Relaxed crystal structures

Ti2GeSi3 (C2221), relaxed in LDA:
{"group": "C222_1", "cell": {"a": 4.781, "b": 8.209, "c": 8.495}, "sites": [["Ti", "4a", 0.2474, 0, 0], ["Ti", "4b", 0, 0.751, 0.25], ["Ge", "4b", 0, 0.416, 0.25], ["Si", "4b", 0, 0.0858, 0.25], ["Si", "8c", 0.2442, 0.1655, 0.4972]]}
